Relaxed structures: P63/mmc Tc(0001) on Pnma TiSi(110)

11 cells of Tc(0001) on 2 of TiSi(110), with [5-4-10] along [1-10]; the film is strained by +5.0% and −0.6% in the plane and −1.2% along its normal. The learned potential PET-MAD placed the film on the substrate, for up to three pairs of terminations. DFT then relaxed up to 6 Å on each side of the interface, with the rest of the substrate held and the rest of the film rigid, and the same atoms of each slab alone.

The interface (Si32Tc66Ti32), relaxed in r2SCAN+rVV10:
130
Lattice="0 7.4433 0 -9.9762 0 0 0 0 38.4" pbc="T T F"
Si -8.141 0.611 7.013
Si -3.153 0.611 7.013
Ti -5.627 0.014 7.631
Ti -0.639 0.014 7.631
Ti -9.374 2.746 8.131
Ti -4.386 2.746 8.131
Si -6.843 2.145 8.214
Si -1.855 2.145 8.214
Si -9.343 5.261 8.484
Si -4.355 5.261 8.484
Ti -6.884 4.509 9.143
Ti -1.896 4.509 9.143
Ti -8.123 7.362 9.541
Ti -3.135 7.362 9.541
Si -5.708 6.593 9.961
Si -0.72 6.593 9.961
Si -8.161 2.371 10.265
Si -3.172 2.371 10.265
Ti -5.616 1.622 10.639
Ti -0.628 1.622 10.639
Ti -9.331 4.509 11.08
Ti -4.343 4.509 11.08
Si -6.744 3.751 11.547
Si -1.756 3.751 11.547
Si -9.251 6.955 11.813
Si -4.263 6.955 11.813
Ti -6.847 6.202 12.234
Ti -1.859 6.202 12.234
Ti -8.121 1.627 12.685
Ti -3.133 1.627 12.685
Si -5.71 0.879 13.103
Si -0.722 0.879 13.103
Si -8.204 4.101 13.382
Si -3.216 4.101 13.382
Ti -5.627 3.353 13.799
Ti -0.639 3.353 13.799
Ti -4.37 6.246 14.247
Ti -9.335 6.242 14.254
Si -1.785 5.507 14.618
Si -6.773 5.497 14.674
Si -9.237 1.267 14.973
Si -4.253 1.251 15
Ti -6.819 0.528 15.447
Ti -1.829 0.531 15.415
Ti -8.092 3.395 15.914
Ti -3.1 3.401 15.905
Si -0.65 2.642 16.295
Si -5.609 2.663 16.295
Si -3.195 5.899 16.437
Si -8.18 5.887 16.52
Ti -0.604 5.12 16.751
Ti -5.638 5.147 16.9
Ti -9.379 0.502 17.431
Ti -4.377 0.472 17.525
Si -1.821 7.201 17.91
Si -6.98 7.393 18.04
Ti -1.779 2.315 18.521
Ti -6.814 2.409 18.453
Si -4.268 2.811 18.498
Si -9.238 2.86 18.459
Ti -3.16 5.124 18.755
Ti -7.993 5.14 18.934
Si -0.651 4.799 19.173
Si -5.429 6.177 19.194
Tc -8.584 0.683 20.019
Tc -5.238 4.058 20.336
Tc -1.54 7.31 20.343
Tc -5.764 1.142 20.408
Tc -3.213 1.858 20.761
Tc -0.384 2.576 20.772
Tc -7.818 3.244 20.765
Tc -2.276 4.453 20.92
Tc -3.956 6.636 20.97
Tc -9.567 5.677 21.086
Tc -6.926 6.257 21.067
Tc -0.122 0.798 22.597
Tc -7.497 1.533 22.609
Tc -4.775 2.329 22.684
Tc -6.5 4.269 22.833
Tc -2.787 0.306 22.897
Tc -2.007 2.888 22.886
Tc -9.291 3.577 22.933
Tc -3.943 4.907 22.863
Tc -1.269 5.688 22.951
Tc -5.545 7.178 22.972
Tc -8.352 6.302 23.177
Tc -7.673 3.156 24.944
Tc -8.588 0.534 25.042
Tc -5.894 1.185 25.049
Tc -3.215 1.794 25.037
Tc -0.458 2.451 24.993
Tc -4.033 6.538 25.041
Tc -4.943 3.848 25.085
Tc -2.251 4.482 25.057
Tc -9.501 5.139 25.096
Tc -6.731 5.857 25.084
Tc -1.286 7.267 25.089
Tc -2.905 0.206 27.159
Tc -0.184 0.883 27.159
Tc -7.44 1.56 27.159
Tc -4.719 2.236 27.159
Tc -1.998 2.913 27.159
Tc -9.253 3.59 27.159
Tc -6.533 4.266 27.159
Tc -3.812 4.943 27.159
Tc -1.091 5.62 27.159
Tc -8.347 6.296 27.159
Tc -5.626 6.973 27.159
Tc -8.591 0.451 29.336
Tc -5.871 1.128 29.336
Tc -3.15 1.804 29.336
Tc -0.429 2.481 29.336
Tc -7.684 3.158 29.336
Tc -4.964 3.834 29.336
Tc -2.243 4.511 29.336
Tc -9.498 5.188 29.336
Tc -6.778 5.864 29.336
Tc -4.057 6.541 29.336
Tc -1.336 7.218 29.336
Tc -2.916 0.208 31.387
Tc -0.195 0.885 31.387
Tc -7.45 1.561 31.387
Tc -4.729 2.238 31.387
Tc -2.009 2.915 31.387
Tc -9.264 3.591 31.387
Tc -6.543 4.268 31.387
Tc -3.823 4.945 31.387
Tc -1.102 5.621 31.387
Tc -8.357 6.298 31.387
Tc -5.636 6.975 31.387

The strained slab of P63/mmc Tc(0001) alone (Tc66), relaxed in r2SCAN+rVV10:
66
Lattice="0 7.4433 0 -9.9762 0 0 0 0 24" pbc="T T F"
Tc -8.561 0.314 6.721
Tc -5.84 0.991 6.721
Tc -3.12 1.667 6.721
Tc -0.399 2.344 6.721
Tc -7.654 3.021 6.721
Tc -4.934 3.697 6.721
Tc -2.213 4.374 6.721
Tc -9.468 5.051 6.721
Tc -6.747 5.727 6.721
Tc -4.027 6.404 6.721
Tc -1.306 7.081 6.721
Tc -2.848 0.075 8.717
Tc -0.128 0.752 8.717
Tc -7.383 1.429 8.717
Tc -4.662 2.105 8.717
Tc -1.941 2.782 8.717
Tc -9.197 3.459 8.717
Tc -6.476 4.135 8.717
Tc -3.755 4.812 8.717
Tc -1.034 5.489 8.717
Tc -8.29 6.165 8.717
Tc -5.569 6.842 8.717
Tc -8.515 0.298 10.995
Tc -5.794 0.975 10.995
Tc -3.074 1.652 10.995
Tc -0.353 2.328 10.995
Tc -7.608 3.005 10.995
Tc -4.887 3.682 10.995
Tc -2.167 4.358 10.995
Tc -9.422 5.035 10.995
Tc -6.701 5.712 10.995
Tc -3.981 6.388 10.995
Tc -1.26 7.065 10.995
Tc -2.871 0.026 13.064
Tc -0.15 0.703 13.064
Tc -7.405 1.379 13.064
Tc -4.684 2.056 13.064
Tc -1.964 2.733 13.064
Tc -9.219 3.409 13.064
Tc -6.498 4.086 13.064
Tc -3.777 4.763 13.064
Tc -1.057 5.439 13.064
Tc -8.312 6.116 13.064
Tc -5.591 6.793 13.064
Tc -8.557 0.271 15.241
Tc -5.836 0.947 15.241
Tc -3.115 1.624 15.241
Tc -0.395 2.3 15.241
Tc -7.65 2.977 15.241
Tc -4.929 3.654 15.241
Tc -2.209 4.33 15.241
Tc -9.464 5.007 15.241
Tc -6.743 5.684 15.241
Tc -4.022 6.361 15.241
Tc -1.302 7.037 15.241
Tc -2.881 0.028 17.292
Tc -0.161 0.704 17.292
Tc -7.416 1.381 17.292
Tc -4.695 2.057 17.292
Tc -1.974 2.734 17.292
Tc -9.23 3.411 17.292
Tc -6.509 4.087 17.292
Tc -3.788 4.764 17.292
Tc -1.067 5.441 17.292
Tc -8.323 6.117 17.292
Tc -5.602 6.794 17.292

The interface (Si32Tc66Ti32), relaxed in r2SCAN+rVV10:
130
Lattice="0 7.4433 0 -9.9762 0 0 0 0 38.4" pbc="T T F"
Ti -8.03 5.649 7.226
Ti -3.042 5.649 7.226
Si -5.536 4.837 7.297
Si -0.548 4.837 7.297
Si -8.194 0.673 7.521
Si -3.206 0.673 7.521
Ti -5.611 7.326 8.175
Ti -0.623 7.326 8.175
Ti -9.339 2.788 8.602
Ti -4.351 2.788 8.602
Si -6.794 2.088 8.772
Si -1.806 2.088 8.772
Si -9.294 5.229 9.285
Si -4.306 5.229 9.285
Ti -6.86 4.489 9.659
Ti -1.872 4.489 9.659
Ti -8.126 7.371 10.104
Ti -3.138 7.371 10.104
Si -5.734 6.614 10.567
Si -0.746 6.614 10.567
Si -8.173 2.362 10.8
Si -3.185 2.362 10.8
Ti -5.622 1.622 11.205
Ti -0.634 1.622 11.205
Ti -9.341 4.475 11.711
Ti -4.353 4.475 11.711
Si -6.762 3.738 12.108
Si -1.774 3.738 12.108
Si -9.254 6.939 12.378
Si -4.266 6.939 12.378
Ti -6.843 6.191 12.795
Ti -1.855 6.191 12.795
Ti -8.121 1.627 13.265
Ti -3.133 1.627 13.265
Si -5.705 0.87 13.692
Si -0.711 0.868 13.699
Si -8.181 4.122 13.961
Si -3.206 4.113 13.951
Ti -5.607 3.366 14.32
Ti -0.622 3.369 14.328
Ti -9.329 6.213 14.918
Ti -4.367 6.212 14.888
Si -1.817 5.495 15.282
Si -6.814 5.464 15.362
Si -9.223 1.202 15.538
Si -4.248 1.217 15.533
Ti -6.826 0.465 16.029
Ti -1.839 0.488 16.029
Ti -8.149 3.369 16.344
Ti -3.155 3.393 16.358
Si -5.689 2.681 16.696
Si -0.657 2.674 16.704
Si -3.183 5.783 17.32
Ti -0.727 5.109 17.541
Ti -5.647 5.102 17.672
Si -8.223 5.553 17.755
Ti -4.316 0.55 18.01
Ti -9.283 0.618 18.039
Si -6.688 7.286 18.608
Si -1.686 7.269 18.591
Ti -1.979 2.347 18.678
Ti -7.063 2.473 18.706
Si -4.444 2.97 18.684
Si -9.514 3.267 18.804
Tc -9.599 5.703 20.049
Tc -7.021 5.109 20.15
Tc -0.49 0.993 20.508
Tc -3.246 1.462 20.548
Tc -5.059 6.752 20.535
Tc -4.128 4.297 20.604
Tc -7.859 0.277 20.654
Tc -5.785 2.042 20.656
Tc -1.282 3.699 20.69
Tc -2.341 6.235 20.677
Tc -8.436 2.995 20.913
Tc -2.033 0.407 22.631
Tc -2.958 3.118 22.649
Tc -5.737 3.808 22.564
Tc -6.593 6.455 22.58
Tc -9.376 7.202 22.638
Tc -4.732 1.035 22.727
Tc -0.234 2.423 22.737
Tc -8.421 4.645 22.749
Tc -1.089 5.183 22.714
Tc -3.876 5.823 22.729
Tc -7.444 1.636 22.806
Tc -5.898 2.209 24.849
Tc -4.128 4.206 24.847
Tc -7.761 0.141 24.879
Tc -0.479 0.848 24.88
Tc -3.199 1.499 24.897
Tc -8.672 2.899 24.858
Tc -1.438 3.547 24.871
Tc -6.817 4.87 24.866
Tc -9.579 5.559 24.934
Tc -2.338 6.279 24.861
Tc -5.065 6.919 24.872
Tc -2.069 0.413 26.977
Tc -4.79 1.09 26.977
Tc -7.51 1.767 26.977
Tc -0.255 2.443 26.977
Tc -2.976 3.12 26.977
Tc -5.697 3.797 26.977
Tc -8.417 4.473 26.977
Tc -1.162 5.15 26.977
Tc -3.883 5.827 26.977
Tc -6.604 6.503 26.977
Tc -9.324 7.18 26.977
Tc -7.755 0.169 29.154
Tc -0.5 0.845 29.154
Tc -3.221 1.522 29.154
Tc -5.941 2.199 29.154
Tc -8.662 2.875 29.154
Tc -1.407 3.552 29.154
Tc -4.128 4.229 29.154
Tc -6.848 4.905 29.154
Tc -9.569 5.582 29.154
Tc -2.314 6.259 29.154
Tc -5.035 6.935 29.154
Tc -2.08 0.412 31.205
Tc -4.8 1.088 31.205
Tc -7.521 1.765 31.205
Tc -0.266 2.442 31.205
Tc -2.986 3.118 31.205
Tc -5.707 3.795 31.205
Tc -8.428 4.472 31.205
Tc -1.173 5.148 31.205
Tc -3.893 5.825 31.205
Tc -6.614 6.502 31.205
Tc -9.335 7.178 31.205
